Relaxed structures from a DFT study of interstitial H near the interface of amorphous HfO2 on amorphous In3GaZn2O8

They can include metastable forms and reference structures, such as a clean host or a free molecule. Learned potentials proposed many of the starting structures, and made any amorphous part.

A periodic cell (Ga20HHf80In60O320Zn40, net moment 1 μB), relaxed in HSE06:
521
Lattice="11 11 0 -11 11 0 0 0 26.6804" pbc="T T T"
O 4.341 5.784 0.326
In 1.718 9.243 0.266
O 4.339 16.787 0.324
In 1.716 20.245 0.262
O -5.959 11.035 0.531
O 5.045 11.03 0.529
O -7.524 8.293 0.715
O 3.478 8.29 0.717
Ga 0.832 4.079 0.753
Ga 0.831 15.078 0.754
O -0.492 5.396 0.917
O -0.493 16.397 0.919
In -1.363 1.828 0.955
In -1.359 12.825 0.957
O 0.409 7.786 1.116
Zn -5.935 12.892 1.11
Zn 5.066 12.887 1.109
O 0.405 18.788 1.113
O -3.966 5.315 1.426
Zn -4.098 7.401 1.419
Zn 6.901 7.398 1.421
O -3.968 16.312 1.428
O -3.57 9.674 1.466
O 7.426 9.677 1.469
O -2.143 7.359 1.562
O -2.145 18.36 1.565
In -1.392 9.4 1.793
In -1.394 20.403 1.79
O 0.602 2.592 1.913
O 0.695 10.216 1.896
In -9.098 11.945 1.928
In 1.903 11.943 1.929
O 0.602 13.589 1.913
O 0.693 21.219 1.891
O 1.941 5.07 1.965
In -6.154 9.526 1.957
In 4.85 9.524 1.96
O 1.938 16.069 1.966
In 3.659 6.532 2.105
In 3.656 17.533 2.104
Zn -3.788 11.42 2.291
Zn 7.213 11.417 2.306
In -2.102 5.277 2.353
Ga 0.732 6.463 2.402
O -7.441 13.157 2.435
O 3.559 13.154 2.436
Zn -5.061 15.139 2.445
Zn 5.938 15.135 2.433
In -2.103 16.276 2.354
Ga 0.728 17.463 2.398
O -1.769 11.415 2.484
O 9.231 11.417 2.482
O -4.552 13.294 2.512
O 6.447 13.289 2.514
O -1.828 3.214 2.767
O -5.624 7.634 2.752
O 5.378 7.632 2.757
O -1.826 14.214 2.774
O -7.895 10.414 2.921
O 3.106 10.411 2.923
Zn 3.023 3.824 3.271
O 2.116 7.367 3.264
Zn 3.023 14.824 3.268
O 2.11 18.371 3.254
O 4.604 5.044 3.443
O 4.605 16.041 3.432
O -5.238 10.716 3.541
O 5.76 10.711 3.55
O -0.509 5.986 3.656
In 1.519 9.257 3.694
O -0.512 16.987 3.655
In 1.512 20.26 3.685
O -0.755 9.102 3.885
Zn -6.801 11.846 3.851
Zn 4.199 11.847 3.852
O -0.76 20.107 3.882
In 0.003 3.347 4
Zn -3.235 13.442 3.974
Zn 7.766 13.45 3.975
In 0.002 14.347 4.005
O -3.105 5.632 4.24
O -3.109 16.633 4.242
O 0.649 1.278 4.311
O 0.647 12.279 4.315
In -1.075 11.119 4.526
In 9.923 11.124 4.525
In -5.245 6.583 4.652
In 5.754 6.588 4.663
In -1.78 7.393 4.674
In -1.782 18.396 4.668
O 1.845 4 4.753
O 1.847 14.993 4.754
O -3.738 8.105 4.86
O 7.262 8.106 4.871
O -3.007 11.68 4.948
O 7.991 11.684 4.946
In -4.388 9.942 5.315
In 6.612 9.944 5.325
O -7.553 12.326 5.506
O 3.449 12.312 5.511
O -1.202 3.665 5.633
O -1.2 14.68 5.639
O 3.793 17.908 5.63
O 3.815 6.912 5.672
O -9.183 9.305 5.734
O 1.821 9.299 5.744
O -3.937 14.098 5.687
O 7.06 14.102 5.688
Ga -2.911 4.657 5.854
Ga -2.913 15.657 5.854
In 2.594 5.261 6.218
In 2.588 16.259 6.217
O -4.682 5.523 6.34
O -6.294 9.724 6.282
O 4.719 9.712 6.323
In -9.492 12.098 6.255
In 1.509 12.095 6.259
O -4.689 16.52 6.35
Ga -7.67 8.473 6.48
Ga 3.329 8.472 6.514
O -0.375 11.011 6.533
O 10.624 11.013 6.532
O -1.126 7.909 6.56
O -1.114 18.905 6.551
Ga -6.763 11.41 6.908
Ga 4.242 11.408 6.919
Zn -5.498 14.598 6.875
Zn 5.512 14.615 6.893
Zn 0.291 9.152 6.981
In -3.393 12.421 6.958
In 7.608 12.43 6.957
Zn 0.296 20.156 6.978
O -3.596 10.357 7.205
O 7.414 10.366 7.208
O -2.175 5.29 7.445
O -5.451 12.573 7.398
O 5.549 12.582 7.404
O 3.829 4.263 7.492
O 1.014 5.495 7.483
O 3.833 15.285 7.502
O -2.194 16.294 7.457
O 1.011 16.495 7.486
In -0.431 3.954 7.659
In -0.434 14.954 7.664
O 0.838 2.229 7.919
Ga -1.863 7.015 7.95
O -8.279 11.266 7.911
O 2.721 11.272 7.918
O 0.837 13.23 7.92
Ga -1.855 18.024 7.943
H -6.166 7.423 8.018
O -1.931 2.305 8.068
Zn -4.742 6.139 8.14
O -1.932 13.299 8.068
O 2.804 8.101 8.244
Zn -4.643 17.048 8.171
O 2.801 19.101 8.221
In -0.712 11.564 8.571
In 10.288 11.568 8.569
O 7.534 7.542 8.738
O -3.461 7.531 8.766
O -4.673 15.08 8.809
O 6.323 15.128 8.805
O 0.464 9.751 8.867
O 0.466 20.75 8.864
Zn 1.467 6.705 8.976
Zn 1.466 17.698 8.985
In -3.978 9.635 9.086
In 7.023 9.642 9.086
O -0.594 7.007 9.292
O -0.594 18.006 9.29
Zn -5.587 12.309 9.413
Zn 5.415 12.314 9.418
Zn -8.877 12.915 9.358
Zn 2.123 12.914 9.358
In 4.298 4.457 9.54
In -8.392 9.768 9.531
In 2.601 9.768 9.531
O -5.991 10.377 9.575
O 5.018 10.383 9.575
In 4.297 15.458 9.555
In -2.995 3.377 9.74
O -1.977 10.031 9.733
O 9.022 10.037 9.733
O -3.719 12.253 9.723
O 7.282 12.278 9.722
In -2.988 14.351 9.746
O -0.973 4.228 9.789
O 5.26 6.412 9.828
O -0.974 15.222 9.79
O -5.745 6.403 9.905
O -7.023 13.447 9.885
O 3.977 13.448 9.889
O 2.653 5.641 10.248
Ga -0.507 8.788 10.26
O 2.651 16.646 10.255
Ga -0.508 19.791 10.257
O -0.585 1.185 10.519
O -0.588 12.183 10.522
O 1.324 8.024 10.71
O -8.692 11.433 10.74
O 2.31 11.432 10.743
O 1.324 19.029 10.71
Ga -1.202 5.893 10.782
Ga -1.209 16.891 10.778
In -3.992 7.045 11.009
In 6.994 7.038 10.986
In 3.766 7.168 11.133
O 1.641 2.95 11.184
O -2.99 5.26 11.178
O -4.359 9.062 11.163
O 6.638 9.055 11.159
In -2.494 11.57 11.246
In 8.505 11.586 11.243
O 1.639 13.947 11.184
O -2.999 16.256 11.165
In 3.753 18.162 11.193
O -1.835 7.653 11.332
O -1.845 18.651 11.321
O -7.434 9.141 11.543
O 3.569 9.134 11.537
Ga -5.842 10.117 11.54
Ga 5.159 10.117 11.538
In -0.399 3.018 11.573
In -0.401 14.014 11.578
O -2.492 2.703 11.763
Zn -10.253 11.375 11.844
Zn 0.75 11.375 11.848
O -2.495 13.695 11.766
In -7.444 12.907 11.92
In 3.555 12.906 11.923
O 4.038 4.054 12.111
In 2.027 4.768 12.106
O -0.201 9.676 12.084
O 4.036 15.057 12.117
In 2.021 15.763 12.107
O -0.21 20.677 12.081
O -0.128 5.22 12.169
O -5.58 11.872 12.221
O 5.418 11.873 12.219
O -0.134 16.22 12.166
O 5.398 6.738 12.545
O -5.592 6.741 12.576
In 1.318 8.311 12.783
In 1.303 19.317 12.788
Zn -2.956 4.198 12.911
Zn -2.961 15.198 12.905
O -2.939 10.696 13.029
O 8.052 10.698 13.019
In -1.877 8.794 13.087
In -1.895 19.793 13.073
O -0.173 1.511 13.157
O 2.594 6.583 13.166
O -0.173 12.511 13.158
O 2.592 17.587 13.159
Ga 4.966 5.086 13.273
Ga 4.971 16.082 13.281
O -8.381 12.002 13.564
O 2.618 12.004 13.566
O -5.794 9.852 13.677
O 5.203 9.853 13.672
O -4.614 15.089 13.803
O 6.389 15.082 13.807
O -0.302 7.482 13.86
O -0.315 18.482 13.855
O 1.235 3.928 13.955
Zn -5.123 8.047 13.997
Zn 5.865 8.043 13.978
O 1.23 14.929 13.954
O -3.264 7.745 14.108
O 7.725 7.741 14.1
Hf -4.639 11.414 14.213
Hf 6.36 11.414 14.21
Zn -7.626 10.364 14.331
Zn 3.374 10.365 14.332
O -1.805 4.593 14.42
Hf -0.028 5.573 14.372
O -1.81 15.591 14.416
Hf -0.036 16.573 14.37
O 2.235 8.766 14.647
O 2.233 19.763 14.645
Hf 1.194 2.028 14.683
Zn -1.212 11.736 14.698
Zn 9.792 11.735 14.699
Hf 1.192 13.028 14.687
O 4.317 5.301 15.009
O 4.314 16.299 15.015
O -5.788 12.924 15.1
O 5.212 12.924 15.101
Hf 3.132 6.997 15.344
Hf 3.132 17.999 15.349
O -10.505 10.95 15.393
O 0.494 10.954 15.394
O -2.924 11.457 15.391
O 8.077 11.457 15.386
Zn -2.706 6.72 15.58
Zn -2.712 17.721 15.574
O -0.552 2.442 15.664
O -6.11 7.978 15.683
O 4.892 7.977 15.674
O -0.555 13.444 15.664
O 1.486 5.912 15.82
Hf -5.179 14.899 15.776
Hf 5.824 14.898 15.781
O 1.48 16.917 15.813
O -5.131 10.768 16.189
O 5.869 10.767 16.187
O -8.536 13.374 16.233
O 2.464 13.377 16.234
O -0.99 5.952 16.253
O -7.876 10.715 16.289
O 3.123 10.718 16.289
O -0.995 16.952 16.25
Hf -1.74 3.865 16.438
O -4.048 5.455 16.389
O -3.516 13.812 16.392
O 7.486 13.812 16.392
Hf -1.744 14.866 16.438
O -4.047 16.452 16.388
Hf -9.626 9.742 16.68
Hf 1.374 9.742 16.679
Hf -6.657 12.212 16.849
Hf 4.345 12.212 16.85
O -3.357 7.942 17.071
O 7.643 7.941 17.067
Hf -5.186 8.939 17.208
Hf 5.813 8.937 17.201
O 2.482 7.832 17.259
Hf -3.214 11.924 17.319
Hf 7.787 11.922 17.316
O -6.337 14.395 17.344
O 4.664 14.393 17.346
O 2.481 18.83 17.258
O -0.203 8.296 17.384
O -0.203 19.295 17.384
O 0.143 4.119 17.599
Hf 0.649 6.422 17.642
O 0.143 15.121 17.597
Hf 0.646 17.42 17.639
O -1.53 10.695 17.673
O 9.471 10.694 17.67
Hf 2.022 3.321 17.91
Hf 2.022 14.322 17.912
O -1.75 2.089 18.243
O -2.36 4.665 18.218
O -1.75 13.09 18.244
O -2.36 15.666 18.218
Hf -1.956 8.818 18.348
O -5.054 12.276 18.328
O 5.948 12.275 18.327
Hf -1.956 19.817 18.346
Hf -3.915 6.028 18.354
O -5.686 7.399 18.44
O 5.312 7.397 18.434
Hf -3.915 17.028 18.352
O -6.502 9.903 18.531
O 4.499 9.902 18.527
O -3.777 10.031 18.528
O 7.223 10.029 18.523
O -9.71 10.683 18.475
O 1.291 10.683 18.475
O 2.186 5.191 18.71
O -7.634 12.894 18.681
O 3.366 12.893 18.682
O 2.185 16.192 18.709
O 0.902 2.145 19.127
O 0.901 13.146 19.127
Hf -0.511 0.578 19.229
Hf -0.511 11.578 19.23
O -5.018 15.814 19.329
O 5.983 15.813 19.328
Hf -0.943 3.69 19.434
Hf -7.369 8.158 19.406
Hf 3.629 8.157 19.401
Hf -5.756 14.002 19.449
Hf -0.943 14.69 19.434
O -0.306 5.891 19.506
O -2.647 7.198 19.502
Hf 5.245 14 19.45
O -0.306 16.892 19.506
O -2.648 18.198 19.501
O 1.517 7.736 19.756
O 1.519 18.738 19.759
O -0.977 9.501 20.001
Hf -5.102 10.706 20.035
Hf 5.898 10.704 20.031
O -0.977 20.501 19.999
Hf -8.5 11.689 20.093
Hf 2.501 11.688 20.093
O -4.173 13.449 20.517
O 6.829 13.45 20.517
Hf 1.537 5.794 20.635
Hf 1.537 16.795 20.634
O -1.164 1.956 20.703
O -2.28 4.511 20.732
O 3.635 6.568 20.659
O 2.722 9.728 20.748
O -6.482 12.044 20.729
O 4.519 12.043 20.729
O -1.163 12.956 20.704
O -2.279 15.511 20.733
O 3.635 17.566 20.66
O -8.279 9.73 20.751
O -5.929 9.037 20.911
O 5.071 9.035 20.908
O 0.491 4.006 21.034
O -10.36 11.201 21.003
O 0.641 11.2 21.003
O 0.492 15.007 21.033
Hf -1.69 6.352 21.14
Hf -1.691 17.352 21.139
Hf 0.713 9.088 21.193
O -6.697 14.696 21.154
O 4.305 14.696 21.155
Hf 0.712 20.089 21.194
O -3.679 10.643 21.39
O 7.321 10.641 21.386
O -8.695 12.936 21.72
O 2.306 12.936 21.72
O 0.115 6.993 21.882
O 0.113 17.993 21.882
Hf -3.509 14.498 22
Hf 7.491 14.499 22
Hf 0.322 2.16 22.078
O -2.947 7.616 22.103
Hf 0.324 13.161 22.078
O -2.948 18.615 22.103
Hf 4.396 5.499 22.233
Hf 4.396 16.499 22.235
O -4.586 5.219 22.392
O -4.586 16.218 22.391
O 2.262 5.645 22.535
O 2.261 16.645 22.535
Hf 3.907 9.149 22.601
Hf -7.095 9.152 22.604
Hf -2.781 9.53 22.666
Hf 8.216 9.529 22.666
Hf -6.842 13.157 22.656
Hf 4.158 13.156 22.657
O 1.97 8.572 22.824
O -0.766 9.411 22.799
O 1.968 19.572 22.826
O -0.768 20.411 22.798
O -2.138 5.366 23.077
O -6.788 11.047 23.125
O 4.21 11.045 23.123
O -2.138 16.367 23.078
O -2.102 2.625 23.278
O -6.202 7.383 23.275
O 4.8 7.381 23.273
O -4.803 13.368 23.262
O 6.198 13.368 23.262
O -2.103 13.624 23.28
O 4.04 4.056 23.639
O 4.04 15.056 23.641
O 0.602 0.688 23.72
O 0.603 11.689 23.721
O 0.427 3.259 23.817
Hf -3.727 6.592 23.802
Hf 1.355 6.875 23.822
O 0.426 14.259 23.818
Hf -3.729 17.592 23.801
Hf 1.353 17.875 23.822
O -2.376 10.918 24.249
O 8.622 10.919 24.247
O -3.708 8.651 24.265
O 7.289 8.652 24.265
Hf -1.279 4.223 24.552
O -7.787 12.835 24.564
O 3.213 12.833 24.564
Hf -1.281 15.223 24.553
Hf -0.478 10.258 24.689
Hf -3.458 12.708 24.674
Hf 7.543 12.708 24.672
Hf -0.481 21.259 24.688
O -7.246 9.216 24.849
O 3.755 9.213 24.848
O -0.059 5.92 24.908
O -4.857 11.201 24.944
O 6.142 11.202 24.942
O -0.061 16.92 24.909
O -5.236 5.815 25.003
O 5.764 5.813 25.003
O 2.816 6.317 25.044
O 2.815 17.318 25.043
O 0.597 8.516 25.24
O 0.593 19.517 25.239
Hf 1.172 1.912 25.258
Hf -6.866 11.13 25.269
Hf 4.133 11.127 25.267
Hf 1.173 12.913 25.258
O -2.961 3.514 25.481
O -2.575 6.251 25.481
O -2.961 14.514 25.483
O -2.577 17.251 25.481
Hf 3.851 4.347 25.606
Hf -6.504 7.404 25.589
Hf 4.497 7.403 25.59
Hf 3.851 15.349 25.608
Hf -3.693 9.901 26.073
Hf 7.303 9.903 26.076
O -0.149 0.583 26.191
O -0.404 3.131 26.209
O -1.692 9.159 26.215
O -0.146 11.583 26.192
O -0.404 14.131 26.21
O -1.696 20.16 26.216
O 2.164 3.522 26.279
Zn -4.236 4.695 26.304
O 2.164 14.522 26.279
Zn -4.237 15.693 26.306
Hf -0.967 7.118 26.363
O -5.733 14.199 26.407
O 5.266 14.203 26.415
Hf -0.97 18.119 26.362
O -8.621 11.3 26.504
O 2.381 11.298 26.506
O -4.951 8.315 26.552
O 6.05 8.313 26.555
O -3.04 11.97 26.629
O 7.959 11.971 26.625
